Relaxed surfaces of Ga2SiO5 (Pnnm)

Miller indices refer to the conventional cell with roughly a = 7.7 Å, b = 7.9 Å, c = 5.9 Å. A slab's termination, or an adsorbate's site, needn't be the most stable one. Unless it was free, the lattice is the bulk crystal's, which may come from another functional.

A (010) slab (16 Ga, 40 O and 8 Si atoms), relaxed in r2SCAN with the first 28 atoms held:
64
Lattice="5.9862 0 0 0 7.7331 0 0 0 29.9108" pbc="T T F"
Ga 0 1.163 11.732
Si 2.993 1.135 11.825
O 0 2.856 12.295
O 2.993 2.673 12.484
O 0 0 13.002
O 2.993 0 13.002
Ga 1.435 3.867 13.002
Ga 4.551 3.867 13.002
O 2.993 5.06 13.519
O 0 4.877 13.708
Si 2.993 6.598 14.178
Ga 0 6.57 14.271
O 1.342 2.857 14.785
O 4.645 2.857 14.785
O 1.651 6.723 15.125
O 4.335 6.723 15.125
Ga 2.993 2.704 15.64
Si 0 2.731 15.733
O 2.993 1.01 16.202
O 0 1.193 16.391
Ga 1.558 0 16.909
Ga 4.428 0 16.909
O 0 3.867 16.909
O 2.993 3.867 16.909
O 0 6.54 17.427
O 2.993 6.723 17.616
Si 0 5.002 18.085
Ga 2.993 5.029 18.179
O 1.345 2.878 7.11
O 4.641 2.878 7.11
Ga 2.993 2.628 7.823
Si 0 2.722 7.959
O 2.993 0.778 8.192
O 0 1.131 8.643
Ga 1.555 0.011 9.149
Ga 4.431 0.011 9.149
O 0 3.824 9.201
O 2.993 3.25 9.514
O 0 6.509 9.539
O 2.993 6.48 9.474
Ga 2.993 4.831 10.248
Si 0 4.997 10.297
O 1.665 0.907 10.885
O 4.321 0.907 10.885
O 1.362 4.928 11.227
O 4.624 4.928 11.227
O 1.631 1.062 18.684
O 4.355 1.062 18.684
O 1.328 4.774 19.025
O 4.658 4.774 19.025
Si 2.993 1.131 19.614
Ga 0 0.964 19.663
O 0 2.613 20.437
O 2.993 2.642 20.372
O 0 7.116 20.397
O 2.993 7.69 20.71
Ga 1.438 3.877 20.762
Ga 4.548 3.877 20.762
O 2.993 4.997 21.268
O 0 4.645 21.719
Si 2.993 6.588 21.951
Ga 0 6.494 22.088
O 1.648 6.745 22.801
O 4.338 6.745 22.801
